Relaxed surfaces of SSc2Cl2 (P-3m1)

Miller indices refer to the conventional cell with roughly a = 3.6 Å, c = 9.2 Å. A slab's termination, or an adsorbate's site, needn't be the most stable one. Unless it was free, the lattice is the bulk crystal's, which may come from another functional.

A (0001) slab (4 Cl, 2 S and 4 Sc atoms), relaxed in r2SCAN+rVV10:
10
Lattice="3.6549 0 0 -1.8274 3.1652 0 0 0 29.6932" pbc="T T F"
Cl 0 2.11 7.436
Sc 1.827 1.055 9.003
S 0 0 10.388
Sc 0 2.11 11.772
Cl 1.827 1.055 13.336
Cl 0 2.11 16.357
Sc 1.827 1.055 17.921
S 0 0 19.305
Sc 0 2.11 20.69
Cl 1.827 1.055 22.257
